Relaxed structures: Immm CsS(011) on Pnma CaSnO3(001)

3 cells of CsS(011) on 2 of CaSnO3(001), with [31-1] along [110]; the film is strained by +2.4% and −1.3% in the plane and −0.1% along its normal. The learned potential PET-MAD placed the film on the substrate, for up to three pairs of terminations. DFT then relaxed up to 6 Å on each side of the interface, with the rest of the substrate held and the rest of the film rigid, and the same atoms of each slab alone.

The interface (28 Ca, 24 Cs, 84 O, 24 S and 28 Sn atoms), relaxed in r2SCAN+rVV10:
188
Lattice="5.6828 7.8854 0 -5.6828 7.8854 0 0 0 53.76" pbc="T T F"
O 1.857 3.865 6.963
O -3.827 7.962 6.963
O 1.856 7.962 6.963
O 1.857 11.75 6.963
O -0.336 5.914 7.177
O -0.336 13.799 7.177
Ca -2.715 5.916 7.443
Ca 2.968 5.916 7.443
Ca -2.748 9.859 7.712
Ca 2.935 9.859 7.712
Sn 0.146 4.022 7.907
Sn -5.537 7.805 7.905
Sn 0.145 7.805 7.905
Sn 0.146 11.907 7.907
O -0.369 1.972 7.973
O -0.369 9.857 7.973
O -1.683 4.301 8.89
O -1.681 7.527 8.89
O 4.001 7.527 8.89
O -1.683 12.187 8.89
O 1.009 4.285 9.702
O -4.673 7.541 9.701
O 1.01 7.541 9.701
O 1.009 12.17 9.702
O -3.115 9.856 9.984
O 2.567 9.856 9.984
Sn 2.828 3.944 10.576
Ca -0.347 5.914 10.59
Sn -2.854 7.883 10.576
Sn 2.829 7.883 10.576
Sn 2.828 11.829 10.576
Ca -0.347 13.8 10.59
Ca 0.265 1.972 10.671
Ca 0.265 9.857 10.671
O -2.631 5.915 11.15
O 3.052 5.915 11.15
O -1.179 3.503 11.703
O -1.178 8.325 11.703
O 4.504 8.325 11.703
O -1.179 11.388 11.703
O 1.7 3.517 12.271
O -3.983 8.311 12.271
O 1.7 8.311 12.271
O 1.7 11.403 12.271
O 0.218 5.914 12.787
O 0.218 13.799 12.787
Ca -2.535 9.857 13.28
Ca 3.147 9.857 13.28
Sn 0 0 13.357
Sn 0 3.943 13.357
Ca -3.148 5.914 13.434
Ca 2.535 5.914 13.434
Sn 0 7.885 13.357
Sn 0 11.828 13.357
O -0.218 1.971 13.927
O -0.218 9.857 13.927
O -1.7 4.368 14.444
O -1.7 7.46 14.444
O 3.982 7.46 14.444
O -1.7 12.253 14.444
O 1.141 4.368 15.025
O -4.542 7.46 15.025
O 1.141 7.46 15.025
O 1.141 12.253 15.025
O -3.059 9.857 15.542
O 2.624 9.857 15.542
Ca -0.306 5.914 16.035
Ca -0.306 13.799 16.035
Sn -2.841 3.943 16.112
Sn 2.841 3.943 16.112
Sn -2.841 7.885 16.112
Sn 2.841 7.885 16.112
Ca 0.306 1.971 16.19
Ca 0.306 9.857 16.19
O -2.624 5.914 16.682
O 3.059 5.914 16.682
O -1.141 3.517 17.199
O -1.141 8.311 17.199
O 4.542 8.311 17.199
O -1.141 11.403 17.199
O 1.7 3.517 17.781
O -3.983 8.311 17.781
O 1.7 8.311 17.781
O 1.7 11.403 17.781
O 0.218 5.914 18.297
O 0.218 13.799 18.297
Ca -2.535 9.857 18.79
Ca 3.147 9.857 18.79
Sn 0 0 18.867
Sn 0 3.943 18.867
Ca -3.148 5.914 18.945
Ca 2.535 5.914 18.945
Sn 0 7.885 18.867
Sn 0 11.828 18.867
O -0.218 1.971 19.437
O -0.218 9.857 19.437
O -1.7 4.368 19.954
O -1.7 7.46 19.954
O 3.982 7.46 19.954
O -1.7 12.253 19.954
O 1.172 4.37 20.539
O -4.493 7.449 20.52
O 1.171 7.454 20.538
O 1.189 12.266 20.52
O -3.047 9.857 21.078
O 2.629 9.855 21.077
Ca -0.282 13.798 21.488
Ca 0.365 2.018 21.624
Ca -0.251 5.913 21.608
Ca 0.359 9.81 21.631
Sn -2.813 3.942 21.653
Sn -2.81 7.884 21.653
Sn 2.856 7.885 21.654
Sn -2.823 11.828 21.655
O -2.552 5.913 22.245
O 3.103 5.914 22.263
O 4.691 8.255 22.444
O -0.991 11.461 22.455
O -0.993 3.623 22.554
O -0.995 8.201 22.564
O 1.714 3.574 23.367
O -3.921 8.248 23.362
O 1.712 8.251 23.367
O 1.759 11.463 23.362
O 0.371 13.8 23.938
Sn 5.573 7.911 24.182
Sn -0.106 11.803 24.198
Sn -0.109 3.834 24.349
O 0.333 5.91 24.263
Sn -0.106 7.985 24.359
Ca -2.948 5.915 24.532
Ca 2.712 5.91 24.586
Ca 2.7 9.836 24.867
Ca -2.983 9.874 24.864
O 0.247 1.892 24.965
O 0.254 9.93 24.97
O 3.931 7.739 25.234
O -1.751 11.968 25.247
O -1.776 4.018 25.372
O -1.774 7.805 25.386
S 1.918 3.486 27.441
S -3.993 5.811 27.425
S 1.923 8.25 27.428
Cs -0.554 5.868 27.497
Cs -0.388 0.672 27.678
Cs -0.412 11.021 27.688
S 0.901 3.298 29.286
S 0.913 8.409 29.282
S 0.885 13.735 29.364
Cs -2.665 8.473 29.564
Cs 3.02 11.114 29.571
Cs 3.063 5.854 29.673
Cs 0.957 3.218 32.651
Cs 0.957 8.475 32.651
Cs 0.957 13.732 32.651
S 3.222 5.816 33.2
S -2.461 8.444 33.2
S 3.222 11.073 33.2
S 1.814 5.892 34.767
S -3.869 8.521 34.767
S 1.814 11.149 34.767
Cs -1.601 5.856 35.313
Cs 4.082 8.485 35.313
Cs -1.601 11.113 35.313
Cs 2.037 5.846 38.297
Cs -3.646 8.475 38.297
Cs 2.037 11.103 38.297
S -1.382 5.816 38.846
S 4.301 8.444 38.846
S -1.382 11.073 38.846
S -2.79 5.892 40.413
S 2.893 8.521 40.413
S -2.79 11.149 40.413
Cs -0.522 3.228 40.959
Cs -0.522 8.485 40.959
Cs -0.522 13.742 40.959
Cs -2.538 5.843 43.947
Cs 3.145 8.472 43.947
Cs -2.538 11.1 43.947
S -0.298 3.217 44.452
S -0.298 8.474 44.452
S -0.298 13.731 44.452
S -1.641 3.214 46.087
S 4.042 5.843 46.087
S -1.641 8.471 46.087
Cs 0.555 5.846 46.585
Cs -5.128 8.475 46.585
Cs 0.555 11.103 46.585

The strained slab of Immm CsS(011) alone (24 Cs and 24 S atoms), relaxed in r2SCAN+rVV10:
48
Lattice="5.6828 7.8854 0 -5.6828 7.8854 0 0 0 33.6" pbc="T T F"
Cs 0.065 0.575 7.039
Cs 0.064 5.831 7.037
Cs 0.065 11.089 7.037
S 2.269 3.203 7.512
S -3.413 5.832 7.513
S 2.269 8.46 7.511
S 0.914 3.204 9.136
S 0.913 8.461 9.134
S 0.913 13.717 9.135
Cs 3.153 5.834 9.663
Cs -2.53 8.46 9.664
Cs 3.153 11.089 9.662
Cs 1.142 3.197 12.64
Cs 1.142 8.454 12.64
Cs 1.142 13.711 12.64
S -2.276 3.167 13.19
S 3.406 5.796 13.19
S -2.276 8.424 13.19
S 1.998 5.872 14.756
S -3.684 8.501 14.756
S 1.998 11.129 14.756
Cs -1.416 5.836 15.303
Cs 4.266 8.464 15.303
Cs -1.416 11.093 15.303
Cs 2.222 5.826 18.287
Cs -3.461 8.454 18.287
Cs 2.222 11.083 18.287
S -1.197 5.796 18.836
S 4.486 8.424 18.836
S -1.197 11.053 18.836
S -2.605 5.872 20.403
S 3.078 8.501 20.403
S -2.605 11.129 20.403
Cs -0.337 3.207 20.949
Cs -0.337 8.464 20.949
Cs -0.337 13.721 20.949
Cs -2.353 5.823 23.937
Cs 3.329 8.452 23.937
Cs -2.353 11.08 23.937
S -0.113 3.197 24.442
S -0.113 8.454 24.442
S -0.113 13.711 24.442
S -1.456 3.194 26.077
S -1.456 8.451 26.077
S -1.456 13.708 26.077
Cs 0.74 5.826 26.575
Cs -4.943 8.454 26.575
Cs 0.74 11.083 26.575
